Relaxed structures from a DFT study of these cases:
- the sublimation In2(dmap)2(Me)4(s) → In2(dmap)2(Me)4(g); molecular crystal, 4 formula units per primitive cell, an ordered model of a disordered crystal
- the sublimation 1/2 In2(dmap)2(Me)4(s) → InC7H18NO(g); molecular crystal, 4 formula units per primitive cell, an ordered model of a disordered crystal
- solid In2(dmap)2(Me)4; molecular crystal, 4 formula units per primitive cell, an ordered model of a disordered crystal
- gaseous In2(dmap)2(Me)4; 4 formula units per primitive cell, an ordered model of a disordered crystal
- gaseous InC7H18NO, the monomer of In2(dmap)2(Me)4; 4 formula units per primitive cell, an ordered model of a disordered crystal

They can include metastable forms, forms that only their symmetry keeps from distorting, and reference structures, such as a clean host or a free molecule. Many lattices were held, and may come from another functional.

The crystal (InC7H18NO), relaxed in rev-vdW-DF2 with the lattice free:
{"group": "P2_1/c", "cell": {"a": 15.385, "b": 8.05, "c": 21.213, "beta": 129.43}, "sites": [["C", "4e", 0.0172, 0.6592, 0.8686], ["C", "4e", 0.0439, 0.1117, 0.8554], ["C", "4e", 0.0963, 0.6434, 0.6274], ["C", "4e", 0.1122, 0.7051, 0.233], ["C", "4e", 0.1507, 0.7327, 0.1069], ["C", "4e", 0.2076, 0.6729, 0.5795], ["C", "4e", 0.2233, 0.1774, 0.544], ["C", "4e", 0.2459, 0.1161, 0.3657], ["C", "4e", 0.3209, 0.1863, 0.7595], ["C", "4e", 0.3268, 0.6386, 0.4614], ["C", "4e", 0.4054, 0.7377, 0.0299], ["C", "4e", 0.4269, 0.7067, 0.8419], ["C", "4e", 0.4744, 0.1557, 0.2871], ["C", "4e", 0.4943, 0.6659, 0.6081], ["H", "4e", 0.0012, 0.5053, 0.687], ["H", "4e", 0.0102, 0.1131, 0.6903], ["H", "4e", 0.0352, 0.5686, 0.572], ["H", "4e", 0.0521, 0.2288, 0.6411], ["H", "4e", 0.0638, 0.645, 0.2486], ["H", "4e", 0.0884, 0.7446, 0.8944], ["H", "4e", 0.0912, 0.178, 0.8404], ["H", "4e", 0.1037, 0.0633, 0.9179], ["H", "4e", 0.1445, 0.6002, 0.5241], ["H", "4e", 0.1606, 0.5571, 0.6767], ["H", "4e", 0.1641, 0.6946, 0.7779], ["H", "4e", 0.1684, 0.6124, 0.2375], ["H", "4e", 0.1805, 0.1455, 0.3006], ["H", "4e", 0.2051, 0.2131, 0.065], ["H", "4e", 0.209, 0.037, 0.3857], ["H", "4e", 0.2169, 0.6616, 0.1631], ["H", "4e", 0.248, 0.7401, 0.0651], ["H", "4e", 0.2599, 0.7039, 0.4046], ["H", "4e", 0.261, 0.2292, 0.2086], ["H", "4e", 0.2614, 0.2185, 0.5169], ["H", "4e", 0.2728, 0.5872, 0.6273], ["H", "4e", 0.2757, 0.2322, 0.4013], ["H", "4e", 0.2825, 0.1399, 0.7855], ["H", "4e", 0.2843, 0.0988, 0.5973], ["H", "4e", 0.2866, 0.556, 0.4777], ["H", "4e", 0.3366, 0.0796, 0.7346], ["H", "4e", 0.3544, 0.6604, 0.0393], ["H", "4e", 0.3747, 0.5611, 0.4499], ["H", "4e", 0.3859, 0.6882, 0.7771], ["H", "4e", 0.3957, 0.677, 0.3482], ["H", "4e", 0.4132, 0.0732, 0.2358], ["H", "4e", 0.4499, 0.5827, 0.167], ["H", "4e", 0.4543, 0.5788, 0.6238], ["H", "4e", 0.4581, 0.0907, 0.9043], ["H", "4e", 0.4816, 0.2177, 0.6231], ["H", "4e", 0.4972, 0.2443, 0.7639], ["In", "4e", 0.0684, 0.0379, 0.4566], ["In", "4e", 0.3921, 0.5055, 0.8916], ["N", "4e", 0.0346, 0.7269, 0.65], ["N", "4e", 0.4253, 0.2243, 0.3224], ["O", "4e", 0.0674, 0.6241, 0.0452], ["O", "4e", 0.4603, 0.6345, 0.0109]]}

A free molecule (14 C, 36 H, 2 In, 2 N and 2 O atoms), relaxed in rev-vdW-DF2:
56
pbc="F F F"
H 0.2 -2.654 -2.551
H 1.523 -3.798 -2.216
H 1.892 -2.085 -2.586
H -0.2 2.654 2.551
H -1.523 3.798 2.216
H -1.892 2.085 2.586
H 0.395 -3.123 -0.109
H -0.395 3.123 0.109
H 4.499 -2.805 1.885
H 3.779 -1.627 3.028
H 4.249 -1.096 1.39
H 2.478 -4.246 2.189
H 0.858 -3.508 1.962
H 1.863 -3.016 3.343
H -4.499 2.805 -1.885
H -3.779 1.627 -3.028
H -4.249 1.096 -1.39
H -2.478 4.246 -2.189
H -0.858 3.508 -1.962
H -1.863 3.016 -3.343
H 2.878 -3.596 -0.103
H 3.164 -1.859 -0.453
H -2.878 3.596 0.103
H -3.164 1.859 0.453
H 3.117 1.111 0.408
H 3.291 1.253 2.185
H 2.186 2.342 1.301
H -0.968 -1.732 2.619
H -1.058 -0.134 3.402
H 0.18 -1.31 3.925
H 0.968 1.732 -2.619
H 1.058 0.134 -3.402
H -0.18 1.31 -3.925
H -3.117 -1.111 -0.408
H -3.291 -1.253 -2.185
H -2.186 -2.342 -1.301
O 0.663 -1.082 -0.399
O -0.663 1.082 0.399
C 1.186 -2.759 -2.074
C -1.186 2.759 2.074
C 1.103 -2.408 -0.59
C -1.103 2.408 0.59
C 3.825 -1.927 1.97
C 1.888 -3.31 2.285
C -3.825 1.927 -1.97
C -1.888 3.31 -2.285
C 2.485 -2.566 0.055
C -2.485 2.566 -0.055
C 2.582 1.317 1.348
C -0.371 -0.919 3.058
C 0.371 0.919 -3.058
C -2.582 -1.317 -1.348
N 2.476 -2.23 1.487
N -2.476 2.23 -1.487
In 0.931 -0.09 1.526
In -0.931 0.09 -1.526

A free molecule (14 C, 36 H, 2 In, 2 N and 2 O atoms), relaxed in rev-vdW-DF2:
56
pbc="F F F"
H 3.011 -2.114 0.1
H 4.4 -1.26 0.817
H 3.713 -0.707 -0.743
H -4.347 1.349 -0.996
H -3.633 0.908 0.585
H -2.925 2.229 -0.384
H 2.289 -0.646 1.98
H -2.293 0.597 -2.164
H 2.004 4.189 2.167
H 2.718 3.725 0.599
H 3.725 3.692 2.086
H 1.546 2.534 3.822
H 3.237 1.932 3.795
H 1.863 0.814 3.505
H -3.774 -3.717 -1.834
H -2.062 -4.243 -1.913
H -2.727 -3.626 -0.377
H -1.625 -2.751 -3.725
H -3.31 -2.128 -3.711
H -1.918 -1.005 -3.557
H 4.134 1.067 1.729
H 3.375 1.589 0.189
H -4.142 -1.063 -1.707
H -3.345 -1.454 -0.147
H 0.246 4.186 -0.321
H -0.687 3.15 -1.437
H 1.084 2.973 -1.339
H -0.692 0.349 3.088
H -2.119 1.238 2.495
H -0.841 2.107 3.389
H 0.668 -0.578 -3.267
H 2.1 -1.409 -2.608
H 0.8 -2.359 -3.381
H -1.001 -2.69 1.472
H -0.291 -4.035 0.526
H 0.762 -2.956 1.482
O 1.309 -0.015 0.257
O -1.255 0.104 -0.433
C 3.467 -1.123 0.247
C -3.402 1.239 -0.44
C 2.505 -0.194 0.984
C -2.476 0.236 -1.125
C 2.711 3.504 1.674
C 2.233 1.832 3.33
C -2.747 -3.506 -1.468
C -2.293 -1.999 -3.282
C 3.166 1.174 1.19
C -3.16 -1.135 -1.187
C 0.175 3.178 -0.754
C -1.035 1.305 2.664
C 1.013 -1.485 -2.75
C -0.142 -2.998 0.857
N 2.285 2.119 1.893
N -2.311 -2.153 -1.824
In -0.046 1.624 0.753
In 0.058 -1.598 -0.799

A free molecule (7 C, 18 H, 1 In, 1 N and 1 O atoms), relaxed in rev-vdW-DF2:
28
pbc="F F F"
H -2.721 2.748 0.875
H -2.125 2.111 2.437
H -3.149 1.093 1.37
H -0.319 2.106 0.734
H 0.888 -2.122 2.049
H 1.607 -2.35 0.424
H -0.161 -2.495 0.64
H 2.026 0.084 2.119
H 1.696 1.275 0.819
H 2.659 -0.181 0.459
H -0.362 0.233 2.425
H -1.411 -0.698 1.303
H -1.724 -2.205 -1.711
H -0.129 -2.787 -2.289
H -1.193 -1.867 -3.381
H 1.725 2.051 -1.753
H 1.569 1.362 -3.392
H 2.646 0.583 -2.208
O -1.434 1.046 -0.679
C -2.349 1.851 1.389
C -1.117 1.323 0.657
C 0.737 -1.952 0.966
C 1.81 0.206 1.04
C -0.604 0.051 1.357
C -0.856 -1.965 -2.34
C 1.692 1.116 -2.329
N 0.583 -0.519 0.669
In 0.018 -0.099 -1.652
